Relaxed structures: BiBr3

In BiBr3, a fraction x of the Br atoms was replaced by I. Every composition used one cell of 8 atoms with 6 of these sites, and the atoms and the lattice relaxed.

BiBr3 (R-3), relaxed in r2SCAN+D3(BJ) (our DFT code):
{"group": "R-3", "cell": {"a": 7.16, "c": 19.242}, "sites": [["Bi", "6c", 0, 0, 0.1665], ["Br", "18f", 0.0027, 0.3437, 0.4141]]}

BiBr3 (R-3), relaxed in rVV10 (our DFT code):
{"group": "R-3", "cell": {"a": 7.195, "c": 18.882}, "sites": [["Bi", "6c", 0, 0, 0.1664], ["Br", "18f", 0.0002, 0.3307, 0.7445]]}

BiBr3 (R-3), relaxed in SCAN+rVV10 (VASP):
{"group": "R-3", "cell": {"a": 7.129, "c": 19.095}, "sites": [["Bi", "6c", 0, 0, 0.1667], ["Br", "18f", 0.0027, 0.6601, 0.4131]]}

BiBr3 (R-3), relaxed in HSE06+D3(BJ) (our DFT code):
{"group": "R-3", "cell": {"a": 7.062, "c": 18.774}, "sites": [["Bi", "6c", 0, 0, 0.1665], ["Br", "18f", 0.0015, 0.6709, 0.7463]]}

BiBr3 (R-3), relaxed in LDA (SIESTA):
{"group": "R-3", "cell": {"a": 7.018, "c": 18.08}, "sites": [["Bi", "6c", 0, 0, 0.1661], ["Br", "18f", 0.0004, 0.3368, 0.0752]]}

Bi2IBr5 (P1), relaxed in rVV10 (our DFT code):
8
Lattice="3.5934 2.0783 6.3998 -3.634 2.1137 6.411 0.0105 -4.238 6.4202" pbc="T T T"
Bi -0.004 0.009 3.173
Br 1.293 -2.172 7.878
Br 1.171 2.063 7.93
Br -2.441 0.001 7.954
Br -1.183 -2.165 11.28
Br -1.252 2.146 11.28
I 2.304 -0.02 11.421
Bi -0.009 -0.046 16.007

Bi2IBr5 (P1), relaxed in SCAN+rVV10 (VASP):
8
Lattice="3.5686 2.0531 6.4849 -3.5822 2.0778 6.4847 0.0146 -4.2206 6.5143" pbc="T T T"
Bi 0 -0.007 3.223
Br 1.302 -2.209 8.045
Br -2.444 -0.039 8.089
Br 1.207 2.071 8.066
Br -1.179 -2.211 11.391
Br -1.232 2.147 11.371
I 2.337 -0.035 11.541
Bi 0.013 -0.076 16.211

Bi2IBr5 (P1), relaxed in HSE06+D3(BJ) (our DFT code):
8
Lattice="3.5303 2.0379 6.3542 -3.5624 2.067 6.3627 0.0092 -4.1472 6.3725" pbc="T T T"
Bi -0.003 0.01 3.148
Br 1.268 -2.114 7.86
Br -2.395 -0.003 7.924
Br 1.161 2.02 7.902
Br -1.169 -2.129 11.168
Br -1.229 2.108 11.163
I 2.28 -0.017 11.31
Bi -0.005 -0.045 15.884

BiI2Br (P1), relaxed in rVV10 (our DFT code):
8
Lattice="3.8009 2.1567 6.7717 -3.6648 2.1711 6.691 0.0805 -4.3085 6.7252" pbc="T T T"
Bi 0.039 -0.006 3.365
I -2.342 -0.014 8.2
I 1.298 2.183 8.271
Br 1.367 -2.208 8.463
Br 2.645 0.055 11.795
I -1.126 -2.052 11.876
I -1.159 2.086 11.945
Bi 0.145 0.032 16.837

BiI2Br (P1), relaxed in SCAN+rVV10 (VASP):
8
Lattice="3.7681 2.1258 6.8779 -3.6418 2.1497 6.7979 0.0838 -4.2846 6.8405" pbc="T T T"
Bi 0.039 -0.01 3.424
I -2.372 -0.017 8.387
I 1.311 2.193 8.448
Br 1.385 -2.247 8.661
Br 2.646 0.033 11.915
I -1.142 -2.096 12.033
I -1.179 2.103 12.087
Bi 0.153 0.004 17.11

BiI2Br (P1), relaxed in HSE06+D3(BJ) (our DFT code):
8
Lattice="3.7087 2.1169 6.6804 -3.5758 2.1192 6.6045 0.0683 -4.2117 6.6348" pbc="T T T"
Bi 0.038 -0.005 3.321
I -2.283 -0.015 8.121
I 1.264 2.14 8.184
Br 1.318 -2.158 8.366
Br 2.579 0.066 11.616
I -1.115 -2.015 11.699
I -1.126 2.047 11.762
Bi 0.129 0.038 16.61

BiI2Br (P1), relaxed in LDA (SIESTA):
8
Lattice="3.7086 2.1214 6.5223 -3.5509 2.1232 6.4347 0.0804 -4.1988 6.4641" pbc="T T T"
Bi 0.038 -0.004 3.233
I -2.242 -0.009 7.85
I 1.263 2.135 7.927
Br 1.329 -2.135 8.088
I -1.069 -1.965 11.443
Br 2.579 0.078 11.41
I -1.094 2.023 11.527
Bi 0.148 0.06 16.206

Bi2I5Br (P1), relaxed in rVV10 (our DFT code):
8
Lattice="3.7606 2.1745 6.7947 -3.7865 2.2103 6.7976 0.0181 -4.3378 6.7811" pbc="T T T"
Bi 0.006 0.03 3.367
I -2.49 0.039 8.336
I 1.188 2.158 8.354
Br 1.322 -2.22 8.48
I -1.241 -2.068 11.954
I 2.507 0.049 12.01
I -1.292 2.167 12.039
Bi -0.031 0.034 16.954

Bi2I5Br (P1), relaxed in SCAN+rVV10 (VASP):
8
Lattice="3.7294 2.1503 6.8925 -3.7529 2.1881 6.8935 0.021 -4.3242 6.8883" pbc="T T T"
Bi 0.006 0.02 3.42
I -2.512 0.026 8.511
I 1.207 2.182 8.515
Br 1.339 -2.27 8.661
I -1.251 -2.124 12.099
I 2.518 0.032 12.126
I -1.295 2.184 12.161
Bi -0.02 0.007 17.204

Bi2I5Br (P1), relaxed in HSE06+D3(BJ) (our DFT code):
8
Lattice="3.6702 2.1315 6.6968 -3.6932 2.1514 6.7032 0.0057 -4.2264 6.682" pbc="T T T"
Bi 0.007 0.032 3.316
I -2.424 0.036 8.242
I 1.16 2.105 8.255
Br 1.271 -2.148 8.378
I -1.23 -2.023 11.768
I 2.444 0.062 11.815
I -1.257 2.12 11.846
Bi -0.041 0.042 16.708

BiI3 (R-3), relaxed in r2SCAN+D3(BJ) (our DFT code):
{"group": "R-3", "cell": {"a": 7.583, "c": 20.998}, "sites": [["Bi", "6c", 0, 0, 0.1666], ["I", "18f", 0.002, 0.6633, 0.4141]]}

BiI3 (R-3), relaxed in rVV10 (our DFT code):
{"group": "R-3", "cell": {"a": 7.604, "c": 20.606}, "sites": [["Bi", "6c", 0, 0, 0.1666], ["I", "18f", 0.002, 0.6716, 0.4111]]}

BiI3 (R-3), relaxed in SCAN+rVV10 (VASP):
{"group": "R-3", "cell": {"a": 7.55, "c": 20.871}, "sites": [["Bi", "6c", 0, 0, 0.1667], ["I", "18f", 0.0018, 0.6702, 0.7467]]}

BiI3 (R-3), relaxed in HSE06+D3(BJ) (our DFT code):
{"group": "R-3", "cell": {"a": 7.411, "c": 20.284}, "sites": [["Bi", "6c", 0, 0, 0.1667], ["I", "18f", 0.0017, 0.3301, 0.412]]}
